Relaxed structures from a DFT study of N at the Σ19 (116)[1-10] symmetric tilt grain boundary in bcc Mo

They can include metastable forms and reference structures, such as a clean host or a free molecule. Learned potentials proposed many of the starting structures, and made any amorphous part.

A bicrystal and its third vector (Mo54N), relaxed in r2SCAN:
55
Lattice="4.4559 0 0.0001 0 6.867 -0.0048 0.0006 -0.0196 28.2323" pbc="T T T"
Mo 1.114 2.799 0.481
Mo 3.342 4.979 0.493
Mo 1.115 0.234 1.02
Mo 3.342 2.437 1.857
Mo 1.115 4.689 2.197
Mo 3.343 6.797 2.626
Mo 1.115 2.072 3.313
Mo 3.342 4.288 3.721
Mo 1.115 6.44 4.217
Mo 3.342 1.731 4.791
Mo 1.115 3.912 5.273
Mo 3.343 6.088 5.753
Mo 1.115 1.376 6.312
Mo 3.342 3.555 6.793
Mo 1.115 5.72 7.309
Mo 3.342 1.014 7.835
Mo 1.114 3.184 8.344
Mo 3.342 5.361 8.839
Mo 1.115 0.655 9.366
Mo 3.342 2.831 9.863
Mo 1.114 5.024 10.349
Mo 3.342 0.303 10.918
Mo 1.115 2.453 11.437
Mo 3.342 4.693 11.841
Mo 1.115 6.83 12.5
Mo 3.342 2.019 12.913
Mo 1.115 4.305 13.267
Mo 3.342 6.491 14.497
Mo 3.343 3.847 14.623
N 1.116 6.496 14.64
Mo 1.115 1.775 14.708
Mo 1.115 4.44 15.956
Mo 3.343 2.098 16.369
Mo 1.115 0.053 16.81
Mo 3.343 4.777 17.406
Mo 1.115 2.554 17.863
Mo 3.343 0.395 18.366
Mo 1.115 5.113 18.918
Mo 3.343 2.931 19.398
Mo 1.115 0.756 19.912
Mo 3.343 5.452 20.422
Mo 1.115 3.289 20.946
Mo 3.343 1.103 21.425
Mo 1.115 5.821 21.986
Mo 3.343 3.644 22.47
Mo 1.115 1.475 22.965
Mo 3.343 6.174 23.502
Mo 1.115 4.011 24.023
Mo 3.343 1.806 24.45
Mo 1.115 6.532 25.081
Mo 3.343 4.399 25.543
Mo 1.115 2.156 25.95
Mo 3.342 0.003 26.626
Mo 1.115 4.813 27.163
Mo 3.343 2.521 27.326
